Relaxed surfaces of Bi2PTe3IBr2 (Cm)

Miller indices refer to the conventional cell with roughly a = 7.2 Å, b = 12.5 Å, c = 6.8 Å, beta = 91.2°. A slab's termination, or an adsorbate's site, needn't be the most stable one. Unless it was free, the lattice is the bulk crystal's, which may come from another functional.

A (001) slab (4 Bi, 4 Br, 2 I, 2 P and 6 Te atoms), relaxed in r2SCAN+rVV10 with the first 7 atoms held:
18
Lattice="7.1846 0 0 3.5923 6.2531 0 0 0 25.1589" pbc="T T F"
P 7.091 0 9.76
Te 5.99 1.921 11.043
Te 9.583 4.332 11.043
Te 2.114 0 11.057
I 4.649 0 14.102
Br 8.21 2.121 14.3
Br 4.618 4.133 14.3
I 4.718 0 7.205
Br 8.291 2.107 7.484
Br 4.699 4.146 7.484
Bi 3.499 2.08 9.165
Bi 7.091 4.173 9.165
Bi 3.399 2.09 16.02
Bi 6.991 4.163 16.02
P 6.992 0 16.624
Te 2.028 0 17.89
Te 5.882 1.905 17.901
Te 9.475 4.349 17.901

A (010) slab (6 Bi, 6 Br, 3 I, 3 P and 9 Te atoms), relaxed in r2SCAN+rVV10 with the first 15 atoms held:
27
Lattice="7.1846 0 0 0.0979 6.8719 0 0 0 35.2312" pbc="T T F"
Te 6.186 5.042 13.283
Bi 3.591 0.019 13.453
Br 1.221 1.785 13.483
Bi 7.184 0.019 15.525
Br 4.814 1.785 15.495
Te 2.594 5.042 15.695
I 1.252 1.983 17.616
Te 5.902 5.029 17.616
P 3.694 6.326 17.616
Te 2.594 5.042 19.536
Bi 7.184 0.019 19.706
Br 4.814 1.785 19.736
Br 1.221 1.785 21.748
Bi 3.591 0.019 21.778
Te 6.186 5.042 21.948
Br 4.927 1.687 7.102
Bi 4.057 0.127 9.084
Te 6.474 5.251 9.321
I 4.861 1.981 11.153
Te 2.383 5.058 11.396
P 0.197 6.313 11.384
Te 2.383 5.058 23.835
P 0.197 6.313 23.847
I 4.861 1.981 24.078
Te 6.474 5.251 25.91
Bi 4.057 0.127 26.147
Br 4.927 1.687 28.129

A (021) slab (6 Bi, 6 Br, 3 I, 3 P and 9 Te atoms), relaxed in r2SCAN+rVV10 with the first 14 atoms held:
27
Lattice="7.1846 0 0 -3.4944 9.2911 0 0 0 30.6197" pbc="T T F"
Br 1.124 6.082 11.855
Te 2.114 1.971 12.728
Bi 3.493 4.755 13.021
Br -2.469 7.436 13.343
Te -1.194 3.274 14.14
Bi -0.099 6.15 14.554
I 1.154 9.01 14.778
Te 2.398 4.897 15.923
Br 1.026 0.999 16.48
P 3.498 7.139 16.48
Te -1.478 6.179 17.353
Bi -0.099 8.964 17.646
Br 4.618 2.353 17.968
Te 2.398 7.482 18.765
Br 4.802 1.322 7.309
Bi 3.877 1.784 9.746
I 4.607 4.587 9.949
Te 6.171 0.694 11.181
P -0.058 2.891 11.867
Bi -0.212 0.986 19.197
I 1.065 3.992 19.534
Te -1.212 9.053 20.556
P 3.463 1.962 21.121
Te 5.672 1.088 21.97
Bi 0.231 4.053 22.292
Br 1.24 6.526 22.687
Te 2.454 2.503 23.344

A (132) slab (10 Bi, 10 Br, 5 I, 5 P and 15 Te atoms), relaxed in r2SCAN+rVV10 with the first 21 atoms held:
45
Lattice="9.9971 0 0 -0.0669 12.4595 0 0 0 28.9092" pbc="T T F"
Bi 9.488 4.037 11.938
Bi 9.458 8.184 11.946
I 6.368 4.055 12.187
Br 6.516 8.201 12.299
Br 6.449 12.317 12.342
P 9.827 12.347 12.354
Te 9.914 10.431 14.049
Te 9.97 1.797 14.058
Te 9.731 6.113 14.243
Bi 6.873 1.925 14.424
Bi 6.836 10.237 14.417
I 3.716 10.255 14.666
Br 3.931 1.941 14.778
Br 3.863 6.058 14.821
P 7.242 6.087 14.833
Te 7.329 4.172 16.528
Te 7.318 7.998 16.537
Te 7.079 12.313 16.722
Bi 4.251 3.978 16.896
Bi 4.221 8.125 16.903
P 4.59 12.287 17.312
I 2.489 4.061 7.211
Br 2.224 12.345 7.382
Br 2.419 8.295 7.454
Bi 2.174 2.064 9.324
Br -0.026 6.116 9.422
Bi 2.145 10.211 9.358
I 9.238 10.287 9.447
Br 9.471 2.04 9.533
P 2.269 6.138 9.884
Te 2.495 4.239 11.565
Te 2.464 8.019 11.612
Te 2.276 12.394 11.783
I 1.192 3.962 17.182
Br 1.392 8.134 17.247
Br 1.281 12.255 17.472
Te 4.805 1.749 19.003
Te 4.755 10.371 18.997
Te 4.662 6.037 19.116
Bi 1.836 10.173 19.731
Bi 1.889 1.861 19.76
P 2.259 6.034 20.016
Te 2.504 4.124 21.633
Te 2.512 7.95 21.625
Te 2.006 12.228 21.783
